Relaxed crystal structures

V2CuAl5 (P4/mmm), relaxed in r2SCAN:
{"group": "P4/mmm", "cell": {"a": 3.75, "c": 8.127}, "sites": [["V", "1a", 0, 0, 0], ["V", "1d", 0.5, 0.5, 0.5], ["Cu", "1c", 0.5, 0.5, 0], ["Al", "1b", 0, 0, 0.5], ["Al", "4i", 0, 0.5, 0.2402]]}

Ni3CuAl3Si (R3), relaxed in r2SCAN:
{"group": "R3", "cell": {"a": 6.52, "c": 7.806}, "sites": [["Cu", "3a", 0, 0, 0.145], ["Ni", "9b", 0.3699, 0.4297, 0.2925], ["Si", "3a", 0, 0, 0.843], ["Al", "9b", 0.9673, 0.2309, 0.3918]]}

Ni3CuGa3Al (R3), relaxed in r2SCAN:
{"group": "R3", "cell": {"a": 6.54, "c": 8.037}, "sites": [["Cu", "3a", 0, 0, 0.145], ["Ni", "9b", 0.3587, 0.4229, 0.2847], ["Al", "3a", 0, 0, 0.8386], ["Ga", "9b", 0.9648, 0.235, 0.3906]]}

Ni3CuAlSi3 (R3), relaxed in r2SCAN:
{"group": "R3", "cell": {"a": 6.358, "c": 7.984}, "sites": [["Cu", "3a", 0, 0, 0.147], ["Ni", "9b", 0.356, 0.4256, 0.2731], ["Al", "3a", 0, 0, 0.8377], ["Si", "9b", 0.9673, 0.2388, 0.38]]}
